Relaxed structures from a DFT study of Ru on Ir's site at the coherent twin boundary on (111) in Ir (Fm-3m)

They can include metastable forms and reference structures, such as a clean host or a free molecule. Learned potentials proposed many of the starting structures, and made any amorphous part.

A guest at one site (Ir191Ru), relaxed in r2SCAN:
192
Lattice="8.1569 -4.7094 0 0 9.4187 0 0 0 35.5277" pbc="T T T"
Ir 4.078 -2.355 -0.002
Ir 6.797 -2.355 -0.002
Ir -0.001 0 -0.001
Ir 2.719 0 -0.002
Ir 5.439 0 -0.001
Ir 1.36 2.355 -0.002
Ir 4.078 2.355 -0.002
Ir 6.797 2.355 -0.002
Ir 0 4.709 -0.002
Ir 2.719 4.71 -0.001
Ir 5.438 4.709 -0.002
Ir 1.359 7.064 -0.002
Ir 5.438 -3.14 2.219
Ir 1.36 -0.784 2.219
Ir 4.078 -0.784 2.219
Ir 6.797 -0.785 2.218
Ir 0.001 1.57 2.219
Ir 2.719 1.57 2.22
Ir 5.437 1.57 2.219
Ir 1.36 3.924 2.219
Ir 4.078 3.924 2.219
Ir 6.798 3.925 2.218
Ir 0 6.279 2.219
Ir 2.719 6.278 2.218
Ir 6.798 -3.924 4.443
Ir 5.437 -1.569 4.443
Ir 8.155 -1.569 4.438
Ir 1.36 0.785 4.445
Ir 4.078 0.785 4.445
Ir 6.797 0.785 4.443
Ir 2.719 3.139 4.445
Ir 5.44 3.141 4.438
Ir 1.36 5.494 4.443
Ir 4.078 5.494 4.443
Ir 0 7.849 4.443
Ir 2.719 7.847 4.438
Ir 4.077 -2.353 6.652
Ir 6.799 -2.355 6.652
Ir 0.001 0 6.652
Ir 2.719 0.008 6.664
Ir 5.437 0 6.652
Ir 1.367 2.35 6.664
Ir 4.071 2.35 6.664
Ir 6.796 2.355 6.652
Ir 0.001 4.708 6.652
Ir 2.719 4.708 6.652
Ir 5.437 4.708 6.652
Ir 1.36 7.065 6.652
Ir 5.438 -3.14 8.878
Ir 1.364 -0.779 8.878
Ir 4.074 -0.779 8.878
Ir 6.797 -0.785 8.878
Ir 0.008 1.57 8.878
Ru 2.719 1.57 8.878
Ir 5.43 1.57 8.878
Ir 1.363 3.918 8.878
Ir 4.075 3.918 8.878
Ir 6.798 3.925 8.878
Ir 0 6.279 8.878
Ir 2.719 6.279 8.878
Ir 4.077 -2.353 11.105
Ir 6.799 -2.355 11.105
Ir 0.001 0 11.105
Ir 2.719 0.008 11.093
Ir 5.437 0 11.105
Ir 1.367 2.35 11.093
Ir 4.071 2.35 11.093
Ir 6.796 2.355 11.105
Ir 0.001 4.708 11.105
Ir 2.719 4.708 11.105
Ir 5.437 4.708 11.105
Ir 1.36 7.065 11.105
Ir 6.798 -3.924 13.314
Ir 5.437 -1.569 13.314
Ir 8.155 -1.569 13.318
Ir 1.36 0.785 13.312
Ir 4.078 0.785 13.312
Ir 6.797 0.785 13.314
Ir 2.719 3.139 13.312
Ir 5.44 3.141 13.318
Ir 1.36 5.494 13.314
Ir 4.078 5.494 13.314
Ir 0 7.849 13.314
Ir 2.719 7.847 13.318
Ir 5.438 -3.14 15.538
Ir 1.36 -0.784 15.538
Ir 4.078 -0.784 15.538
Ir 6.797 -0.785 15.539
Ir 0.001 1.57 15.538
Ir 2.719 1.57 15.537
Ir 5.437 1.57 15.538
Ir 1.36 3.924 15.538
Ir 4.078 3.924 15.538
Ir 6.798 3.925 15.539
Ir 0 6.279 15.538
Ir 2.719 6.278 15.539
Ir 4.078 -2.355 17.759
Ir 6.797 -2.355 17.759
Ir -0.001 0 17.758
Ir 2.719 0 17.759
Ir 5.439 0 17.758
Ir 1.36 2.355 17.759
Ir 4.078 2.355 17.759
Ir 6.797 2.355 17.759
Ir 0 4.709 17.759
Ir 2.719 4.71 17.758
Ir 5.438 4.709 17.759
Ir 1.359 7.064 17.759
Ir 6.797 -3.925 19.979
Ir 2.719 -1.57 19.979
Ir 5.438 -1.57 19.979
Ir 1.36 0.785 19.979
Ir 4.078 0.785 19.979
Ir 6.797 0.785 19.979
Ir 0 3.14 19.979
Ir 2.719 3.14 19.979
Ir 5.438 3.14 19.979
Ir 1.36 5.494 19.979
Ir 4.078 5.494 19.979
Ir 0 7.849 19.979
Ir 5.438 -3.14 22.203
Ir 1.36 -0.785 22.203
Ir 4.078 -0.785 22.203
Ir 6.797 -0.785 22.203
Ir 0 1.57 22.203
Ir 2.719 1.57 22.204
Ir 5.438 1.57 22.203
Ir 1.359 3.924 22.203
Ir 4.078 3.924 22.203
Ir 6.797 3.924 22.203
Ir 0 6.279 22.203
Ir 2.719 6.279 22.203
Ir 4.078 -2.355 24.412
Ir 6.797 -2.355 24.412
Ir 0 0 24.412
Ir 2.719 0 24.412
Ir 5.438 0 24.412
Ir 1.359 2.355 24.412
Ir 4.079 2.355 24.412
Ir 6.797 2.355 24.412
Ir 0 4.709 24.412
Ir 2.719 4.709 24.412
Ir 5.438 4.709 24.412
Ir 1.359 7.064 24.412
Ir 6.797 -3.925 26.642
Ir 2.719 -1.57 26.642
Ir 5.438 -1.57 26.642
Ir 1.36 0.785 26.642
Ir 4.078 0.785 26.642
Ir 6.797 0.785 26.642
Ir 0 3.14 26.642
Ir 2.719 3.139 26.642
Ir 5.438 3.14 26.642
Ir 1.36 5.494 26.642
Ir 4.078 5.494 26.642
Ir 0 7.849 26.642
Ir 4.078 -2.355 28.872
Ir 6.797 -2.355 28.872
Ir 0 0 28.872
Ir 2.719 0 28.872
Ir 5.438 0 28.872
Ir 1.359 2.355 28.872
Ir 4.079 2.355 28.872
Ir 6.797 2.355 28.872
Ir 0 4.709 28.872
Ir 2.719 4.709 28.872
Ir 5.438 4.709 28.872
Ir 1.359 7.064 28.872
Ir 5.438 -3.14 31.082
Ir 1.36 -0.785 31.082
Ir 4.078 -0.785 31.082
Ir 6.797 -0.785 31.082
Ir 0 1.57 31.082
Ir 2.719 1.57 31.081
Ir 5.438 1.57 31.082
Ir 1.359 3.924 31.082
Ir 4.078 3.924 31.082
Ir 6.797 3.924 31.082
Ir 0 6.279 31.082
Ir 2.719 6.279 31.082
Ir 6.797 -3.925 33.305
Ir 2.719 -1.57 33.305
Ir 5.438 -1.57 33.305
Ir 1.36 0.785 33.306
Ir 4.078 0.785 33.306
Ir 6.797 0.785 33.305
Ir 0 3.14 33.305
Ir 2.719 3.14 33.306
Ir 5.438 3.14 33.305
Ir 1.36 5.494 33.305
Ir 4.078 5.494 33.305
Ir 0 7.849 33.305

A guest at one site (Ir191Ru), relaxed in r2SCAN:
192
Lattice="8.1569 -4.7094 0 0 9.4187 0 0 0 35.5277" pbc="T T T"
Ir 4.078 -2.355 -0.002
Ir 6.798 -2.355 -0.002
Ir 0 0 -0.001
Ir 2.719 0 -0.002
Ir 5.438 0 -0.001
Ir 1.359 2.354 -0.002
Ir 4.079 2.355 -0.002
Ir 6.798 2.355 -0.002
Ir 0 4.709 -0.002
Ir 2.719 4.709 -0.001
Ir 5.438 4.709 -0.002
Ir 1.359 7.064 -0.002
Ir 5.436 -3.138 2.214
Ir 1.358 -0.784 2.221
Ir 4.078 -0.785 2.219
Ir 6.798 -0.786 2.219
Ir 0 1.569 2.221
Ir 2.721 1.571 2.214
Ir 5.439 1.57 2.219
Ir 1.359 3.924 2.219
Ir 4.079 3.925 2.219
Ir 6.798 3.925 2.221
Ir 0 6.277 2.214
Ir 2.718 6.28 2.219
Ir 2.718 -1.569 4.443
Ir 5.438 -1.571 4.443
Ir 4.077 0.785 4.443
Ir 6.798 0.786 4.443
Ir 0 3.139 4.443
Ir 2.719 3.139 4.443
Ir 5.439 3.14 4.443
Ir 1.359 5.495 4.443
Ir 4.079 5.494 4.443
Ir 6.804 -3.928 4.451
Ir 1.353 0.781 4.451
Ir 0 7.856 4.451
Ir 4.079 -2.355 6.649
Ir 6.804 -2.366 6.65
Ir 2.706 0 6.65
Ir 5.438 0 6.65
Ir 1.353 2.344 6.65
Ir 4.078 2.355 6.649
Ir 6.804 2.366 6.65
Ir 0 4.71 6.649
Ir 2.719 4.709 6.65
Ir 5.451 4.709 6.65
Ir 1.353 7.075 6.65
Ru 0 0 6.654
Ir 5.438 -3.14 8.877
Ir 1.358 -0.784 8.869
Ir 4.078 -0.785 8.876
Ir 6.797 -0.785 8.876
Ir 0 1.568 8.869
Ir 2.719 1.57 8.877
Ir 5.438 1.57 8.876
Ir 1.359 3.924 8.876
Ir 4.079 3.925 8.876
Ir 6.799 3.925 8.869
Ir 0 6.28 8.877
Ir 2.719 6.279 8.876
Ir 4.078 -2.354 11.106
Ir 6.797 -2.355 11.106
Ir 0 0 11.103
Ir 2.719 0.001 11.106
Ir 5.438 0 11.106
Ir 1.36 2.354 11.106
Ir 4.079 2.355 11.106
Ir 6.798 2.355 11.106
Ir 0 4.709 11.106
Ir 2.719 4.709 11.106
Ir 5.438 4.71 11.106
Ir 1.359 7.064 11.106
Ir 6.798 -3.925 13.314
Ir 2.718 -1.569 13.315
Ir 5.438 -1.57 13.315
Ir 1.359 0.785 13.314
Ir 4.079 0.785 13.315
Ir 6.798 0.785 13.315
Ir 0 3.139 13.315
Ir 2.719 3.14 13.315
Ir 5.439 3.14 13.315
Ir 1.359 5.494 13.315
Ir 4.078 5.495 13.315
Ir 0 7.849 13.314
Ir 5.438 -3.14 15.539
Ir 1.359 -0.785 15.539
Ir 4.079 -0.785 15.538
Ir 6.797 -0.785 15.538
Ir 0 1.57 15.539
Ir 2.719 1.57 15.539
Ir 5.438 1.57 15.538
Ir 1.359 3.925 15.538
Ir 4.078 3.924 15.538
Ir 6.797 3.924 15.539
Ir 0 6.279 15.539
Ir 2.719 6.279 15.538
Ir 4.079 -2.355 17.759
Ir 6.797 -2.355 17.759
Ir 0 0 17.759
Ir 2.719 0 17.759
Ir 5.438 0 17.759
Ir 1.359 2.355 17.759
Ir 4.078 2.355 17.759
Ir 6.797 2.355 17.759
Ir 0 4.709 17.759
Ir 2.719 4.709 17.759
Ir 5.438 4.709 17.759
Ir 1.359 7.064 17.759
Ir 6.797 -3.924 19.98
Ir 2.719 -1.57 19.98
Ir 5.438 -1.57 19.98
Ir 1.359 0.785 19.98
Ir 4.078 0.785 19.98
Ir 6.797 0.785 19.98
Ir 0 3.14 19.98
Ir 2.719 3.14 19.98
Ir 5.438 3.14 19.98
Ir 1.359 5.494 19.98
Ir 4.078 5.494 19.98
Ir 0 7.849 19.98
Ir 5.438 -3.14 22.204
Ir 1.359 -0.785 22.204
Ir 4.078 -0.785 22.203
Ir 6.797 -0.785 22.203
Ir 0 1.57 22.204
Ir 2.719 1.57 22.204
Ir 5.438 1.57 22.203
Ir 1.359 3.924 22.203
Ir 4.078 3.924 22.203
Ir 6.797 3.924 22.204
Ir 0 6.279 22.204
Ir 2.719 6.279 22.203
Ir 4.079 -2.355 24.413
Ir 6.797 -2.355 24.413
Ir 0 0 24.412
Ir 2.719 0 24.413
Ir 5.438 0 24.413
Ir 1.36 2.355 24.413
Ir 4.078 2.355 24.413
Ir 6.797 2.355 24.413
Ir 0 4.709 24.413
Ir 2.719 4.709 24.413
Ir 5.438 4.709 24.413
Ir 1.359 7.064 24.413
Ir 6.798 -3.925 26.642
Ir 2.719 -1.57 26.643
Ir 5.438 -1.57 26.643
Ir 1.359 0.785 26.642
Ir 4.078 0.785 26.643
Ir 6.797 0.785 26.643
Ir 0 3.14 26.643
Ir 2.719 3.139 26.643
Ir 5.438 3.14 26.643
Ir 1.359 5.494 26.643
Ir 4.079 5.494 26.643
Ir 0 7.849 26.642
Ir 4.078 -2.355 28.873
Ir 6.797 -2.355 28.873
Ir 0 0 28.872
Ir 2.719 0 28.873
Ir 5.438 0 28.873
Ir 1.359 2.355 28.873
Ir 4.078 2.355 28.873
Ir 6.797 2.355 28.873
Ir 0 4.709 28.873
Ir 2.719 4.709 28.873
Ir 5.438 4.709 28.873
Ir 1.36 7.064 28.873
Ir 5.438 -3.14 31.081
Ir 1.359 -0.785 31.082
Ir 4.078 -0.785 31.082
Ir 6.797 -0.785 31.082
Ir 0 1.569 31.082
Ir 2.719 1.57 31.081
Ir 5.438 1.57 31.082
Ir 1.359 3.924 31.082
Ir 4.078 3.924 31.082
Ir 6.798 3.925 31.082
Ir 0 6.279 31.081
Ir 2.719 6.279 31.082
Ir 6.797 -3.924 33.305
Ir 2.72 -1.57 33.306
Ir 5.438 -1.57 33.305
Ir 1.359 0.785 33.305
Ir 4.078 0.785 33.305
Ir 6.797 0.785 33.305
Ir 0 3.14 33.306
Ir 2.719 3.14 33.305
Ir 5.437 3.139 33.306
Ir 1.359 5.494 33.305
Ir 4.078 5.494 33.305
Ir 0 7.849 33.305

A guest at one site (Ir191Ru), relaxed in r2SCAN:
192
Lattice="8.1569 -4.7094 0 0 9.4187 0 0 0 35.5277" pbc="T T T"
Ir 4.078 -2.354 -0.001
Ir 0.001 0.001 0
Ir 2.718 0.001 0
Ir 5.437 0 -0.001
Ir 1.359 2.354 0
Ir 6.798 2.355 -0.001
Ir 0 4.709 -0.001
Ir 2.719 4.709 -0.001
Ir 5.438 4.71 -0.001
Ir 5.439 -3.139 2.219
Ir 1.359 -0.778 2.227
Ir 4.077 -0.784 2.219
Ir 6.798 -0.786 2.219
Ir 0.006 1.566 2.227
Ir 2.713 1.566 2.227
Ir 5.437 1.57 2.219
Ir 1.359 3.923 2.219
Ir 4.078 3.924 2.219
Ir 6.798 3.925 2.219
Ir 0.001 6.28 2.219
Ir 2.718 6.28 2.219
Ir 6.809 -3.924 4.44
Ir 2.713 -1.56 4.44
Ir 5.438 -1.57 4.44
Ru 1.359 0.785 4.441
Ir 4.067 0.785 4.44
Ir 6.797 0.785 4.44
Ir 0.006 3.129 4.44
Ir 2.713 3.129 4.44
Ir 5.438 3.14 4.44
Ir 1.359 5.494 4.44
Ir 4.078 5.494 4.44
Ir 0.006 7.859 4.44
Ir 4.078 -2.354 6.647
Ir 6.798 -2.355 6.647
Ir 0.007 0.004 6.639
Ir 2.712 0.004 6.639
Ir 5.437 0 6.647
Ir 1.359 2.347 6.639
Ir 4.077 2.354 6.647
Ir 6.798 2.356 6.647
Ir 0.001 4.708 6.647
Ir 2.718 4.708 6.647
Ir 5.439 4.709 6.647
Ir 1.359 7.065 6.647
Ir 5.438 -3.14 8.877
Ir 1.359 -0.784 8.874
Ir 4.081 -0.786 8.882
Ir 6.798 -0.785 8.877
Ir 0.001 1.569 8.874
Ir 2.718 1.569 8.874
Ir 5.437 1.57 8.877
Ir 1.359 3.927 8.882
Ir 4.078 3.924 8.877
Ir 6.795 3.923 8.882
Ir 0 6.28 8.877
Ir 2.719 6.28 8.877
Ir 4.078 -2.355 11.107
Ir 6.798 -2.355 11.107
Ir 0 0 11.105
Ir 2.719 0 11.105
Ir 5.438 0 11.107
Ir 1.359 2.355 11.105
Ir 4.078 2.355 11.107
Ir 6.797 2.354 11.107
Ir 0 4.71 11.107
Ir 2.719 4.71 11.107
Ir 5.438 4.71 11.107
Ir 1.359 7.064 11.107
Ir 6.798 -3.924 13.316
Ir 2.719 -1.57 13.316
Ir 5.438 -1.57 13.316
Ir 1.359 0.785 13.315
Ir 4.078 0.785 13.316
Ir 6.797 0.785 13.315
Ir 0 3.139 13.316
Ir 2.719 3.139 13.316
Ir 5.438 3.14 13.316
Ir 1.359 5.494 13.316
Ir 4.078 5.494 13.315
Ir 0 7.849 13.316
Ir 5.438 -3.14 15.539
Ir 1.359 -0.785 15.539
Ir 4.079 -0.785 15.539
Ir 6.797 -0.785 15.539
Ir 0 1.57 15.539
Ir 2.719 1.57 15.539
Ir 5.438 1.57 15.539
Ir 1.359 3.925 15.539
Ir 4.078 3.924 15.539
Ir 6.797 3.924 15.539
Ir 0 6.279 15.539
Ir 2.719 6.279 15.539
Ir 4.078 -2.355 17.76
Ir 6.798 -2.355 17.76
Ir 0 0 17.76
Ir 2.719 0 17.76
Ir 5.438 0 17.76
Ir 1.359 2.355 17.76
Ir 4.078 2.355 17.76
Ir 6.797 2.355 17.76
Ir 0 4.709 17.76
Ir 2.719 4.709 17.76
Ir 5.438 4.709 17.76
Ir 1.359 7.064 17.76
Ir 6.797 -3.924 19.98
Ir 2.719 -1.57 19.98
Ir 5.438 -1.57 19.98
Ir 1.359 0.785 19.98
Ir 4.078 0.785 19.98
Ir 6.797 0.785 19.98
Ir 0 3.14 19.98
Ir 2.719 3.14 19.98
Ir 5.438 3.14 19.98
Ir 1.359 5.494 19.98
Ir 4.078 5.494 19.98
Ir 0 7.849 19.98
Ir 5.438 -3.14 22.204
Ir 1.359 -0.785 22.204
Ir 4.078 -0.785 22.204
Ir 6.797 -0.785 22.204
Ir 0 1.57 22.204
Ir 2.719 1.57 22.204
Ir 5.438 1.57 22.204
Ir 1.359 3.924 22.204
Ir 4.078 3.924 22.204
Ir 6.797 3.924 22.204
Ir 0 6.279 22.204
Ir 2.719 6.279 22.204
Ir 4.078 -2.355 24.413
Ir 6.797 -2.355 24.413
Ir 0 0 24.413
Ir 2.719 0 24.413
Ir 5.438 0 24.413
Ir 1.359 2.355 24.413
Ir 4.079 2.355 24.413
Ir 6.797 2.355 24.413
Ir 0 4.709 24.413
Ir 2.719 4.709 24.413
Ir 5.438 4.709 24.413
Ir 1.359 7.064 24.413
Ir 6.797 -3.924 26.643
Ir 2.719 -1.57 26.643
Ir 5.438 -1.57 26.643
Ir 1.359 0.785 26.642
Ir 4.078 0.785 26.643
Ir 6.797 0.785 26.643
Ir 0 3.139 26.643
Ir 2.719 3.139 26.643
Ir 5.438 3.14 26.643
Ir 1.359 5.494 26.643
Ir 4.078 5.494 26.643
Ir 0 7.849 26.643
Ir 4.078 -2.355 28.873
Ir 6.798 -2.355 28.872
Ir 0 0 28.873
Ir 2.719 0 28.873
Ir 5.438 0 28.873
Ir 1.359 2.355 28.873
Ir 4.078 2.355 28.872
Ir 6.797 2.355 28.873
Ir 0 4.709 28.873
Ir 2.719 4.709 28.873
Ir 5.438 4.709 28.873
Ir 1.359 7.064 28.872
Ir 5.438 -3.14 31.081
Ir 1.359 -0.785 31.082
Ir 4.079 -0.785 31.082
Ir 6.797 -0.785 31.081
Ir 0 1.57 31.082
Ir 2.719 1.57 31.082
Ir 5.438 1.57 31.081
Ir 1.359 3.925 31.082
Ir 4.078 3.924 31.081
Ir 6.797 3.924 31.082
Ir 0 6.279 31.081
Ir 2.719 6.279 31.081
Ir 6.798 -3.924 33.305
Ir 2.719 -1.57 33.305
Ir 5.438 -1.57 33.305
Ir 1.359 0.785 33.306
Ir 4.078 0.785 33.305
Ir 6.797 0.785 33.306
Ir 0 3.139 33.305
Ir 2.719 3.139 33.305
Ir 5.438 3.14 33.305
Ir 1.359 5.494 33.305
Ir 4.078 5.494 33.306
Ir 0 7.849 33.305
Ir 6.795 -2.354 35.522
Ir 4.08 2.356 35.522
Ir 1.359 7.062 35.522

A guest at one site (Ir191Ru), relaxed in r2SCAN:
192
Lattice="8.1569 -4.7094 0 0 9.4187 0 0 0 35.5277" pbc="T T T"
Ir 4.078 -2.354 -0.001
Ir 6.799 -2.355 -0.001
Ir 0.001 0 -0.001
Ir 2.719 0.007 0.007
Ir 5.437 0 -0.001
Ir 1.365 2.351 0.007
Ir 4.073 2.351 0.007
Ir 6.796 2.355 -0.001
Ir 0.001 4.708 -0.001
Ir 2.719 4.708 -0.001
Ir 5.437 4.708 -0.001
Ir 1.36 7.065 -0.001
Ir 5.438 -3.14 2.217
Ir 1.365 -0.775 2.217
Ir 4.073 -0.775 2.217
Ir 6.797 -0.785 2.217
Ir 0.012 1.57 2.217
Ru 2.719 1.57 2.216
Ir 5.426 1.57 2.217
Ir 1.365 3.914 2.217
Ir 4.073 3.914 2.217
Ir 6.797 3.925 2.217
Ir 0 6.279 2.217
Ir 2.719 6.279 2.217
Ir 6.799 -3.924 4.438
Ir 2.719 -1.569 4.438
Ir 5.437 -1.569 4.438
Ir 1.365 0.788 4.43
Ir 4.073 0.788 4.43
Ir 6.796 0.785 4.438
Ir 0.001 3.139 4.438
Ir 2.719 3.133 4.43
Ir 5.437 3.139 4.438
Ir 1.36 5.493 4.438
Ir 4.078 5.493 4.438
Ir 0.001 7.85 4.438
Ir 4.078 -2.354 6.647
Ir 6.798 -2.355 6.647
Ir 2.719 0.001 6.645
Ir 1.36 2.354 6.645
Ir 4.077 2.354 6.645
Ir 6.797 2.355 6.647
Ir 0 4.709 6.647
Ir 5.437 4.709 6.647
Ir 1.36 7.065 6.647
Ir 5.44 -0.001 6.651
Ir 2.719 4.711 6.651
Ir 8.155 4.708 6.651
Ir 5.438 -3.14 8.876
Ir 1.36 -0.785 8.877
Ir 4.078 -0.785 8.877
Ir 6.797 -0.785 8.878
Ir 0 1.57 8.877
Ir 2.719 1.57 8.876
Ir 5.438 1.57 8.877
Ir 1.359 3.924 8.877
Ir 4.079 3.924 8.877
Ir 6.798 3.925 8.878
Ir 0 6.279 8.876
Ir 2.719 6.279 8.878
Ir 4.078 -2.355 11.107
Ir 6.797 -2.354 11.107
Ir 0 0 11.107
Ir 2.719 0 11.107
Ir 5.438 0 11.107
Ir 1.36 2.355 11.107
Ir 4.078 2.355 11.107
Ir 6.797 2.355 11.107
Ir 0 4.709 11.107
Ir 2.719 4.709 11.107
Ir 5.438 4.709 11.107
Ir 1.36 7.064 11.107
Ir 6.797 -3.924 13.316
Ir 2.719 -1.57 13.316
Ir 5.438 -1.57 13.316
Ir 1.359 0.785 13.316
Ir 4.078 0.785 13.316
Ir 6.797 0.785 13.316
Ir 0 3.14 13.316
Ir 2.719 3.14 13.316
Ir 5.438 3.14 13.316
Ir 1.36 5.494 13.316
Ir 4.078 5.494 13.316
Ir 0 7.849 13.316
Ir 5.438 -3.14 15.539
Ir 1.36 -0.785 15.54
Ir 4.078 -0.785 15.54
Ir 6.797 -0.785 15.54
Ir 0 1.57 15.54
Ir 2.719 1.57 15.539
Ir 5.438 1.57 15.54
Ir 1.359 3.924 15.54
Ir 4.079 3.924 15.54
Ir 6.797 3.924 15.54
Ir 0 6.279 15.539
Ir 2.719 6.279 15.54
Ir 4.078 -2.355 17.76
Ir 6.797 -2.355 17.76
Ir 0 0 17.76
Ir 2.719 0 17.76
Ir 5.438 0 17.76
Ir 1.359 2.355 17.76
Ir 4.078 2.355 17.76
Ir 6.797 2.355 17.76
Ir 0 4.709 17.76
Ir 2.719 4.709 17.76
Ir 5.438 4.709 17.76
Ir 1.359 7.064 17.76
Ir 6.797 -3.924 19.981
Ir 2.719 -1.57 19.981
Ir 5.438 -1.57 19.981
Ir 1.359 0.785 19.981
Ir 4.078 0.785 19.981
Ir 6.797 0.785 19.981
Ir 0 3.14 19.981
Ir 2.719 3.14 19.981
Ir 5.438 3.14 19.981
Ir 1.359 5.494 19.981
Ir 4.078 5.494 19.981
Ir 0 7.849 19.981
Ir 5.438 -3.14 22.204
Ir 1.359 -0.785 22.204
Ir 4.078 -0.785 22.204
Ir 6.797 -0.785 22.204
Ir 0 1.57 22.204
Ir 2.719 1.57 22.204
Ir 5.438 1.57 22.204
Ir 1.359 3.925 22.204
Ir 4.079 3.925 22.204
Ir 6.797 3.924 22.204
Ir 0 6.279 22.204
Ir 2.719 6.279 22.204
Ir 4.078 -2.355 24.413
Ir 6.797 -2.355 24.413
Ir 0 0 24.414
Ir 2.719 0 24.413
Ir 5.438 0 24.414
Ir 1.359 2.355 24.413
Ir 4.079 2.355 24.413
Ir 6.797 2.355 24.413
Ir 0 4.709 24.413
Ir 2.719 4.709 24.414
Ir 5.438 4.709 24.413
Ir 1.359 7.064 24.413
Ir 6.797 -3.925 26.643
Ir 2.719 -1.569 26.643
Ir 5.438 -1.57 26.643
Ir 1.36 0.785 26.643
Ir 4.078 0.785 26.643
Ir 6.797 0.785 26.643
Ir 0 3.139 26.643
Ir 2.719 3.139 26.643
Ir 5.438 3.139 26.643
Ir 1.36 5.494 26.643
Ir 4.078 5.494 26.643
Ir 0 7.849 26.643
Ir 4.078 -2.355 28.873
Ir 6.797 -2.355 28.873
Ir -0.001 0 28.874
Ir 2.719 0 28.873
Ir 5.438 0 28.874
Ir 1.36 2.355 28.873
Ir 4.078 2.355 28.873
Ir 6.797 2.355 28.873
Ir 0 4.709 28.873
Ir 2.719 4.71 28.874
Ir 5.438 4.709 28.873
Ir 1.359 7.064 28.873
Ir 5.438 -3.14 31.082
Ir 1.36 -0.785 31.082
Ir 4.078 -0.785 31.082
Ir 6.797 -0.785 31.081
Ir 0 1.57 31.082
Ir 2.719 1.57 31.083
Ir 5.438 1.57 31.082
Ir 1.36 3.924 31.082
Ir 4.078 3.924 31.082
Ir 6.798 3.925 31.081
Ir 0 6.279 31.082
Ir 2.719 6.279 31.081
Ir 6.798 -3.924 33.306
Ir 5.438 -1.569 33.306
Ir 8.155 -1.568 33.301
Ir 1.36 0.785 33.308
Ir 4.078 0.785 33.308
Ir 6.797 0.785 33.306
Ir 2.719 3.139 33.308
Ir 5.44 3.141 33.301
Ir 1.36 5.494 33.306
Ir 4.078 5.494 33.306
Ir 0 7.849 33.306
Ir 2.719 7.846 33.301
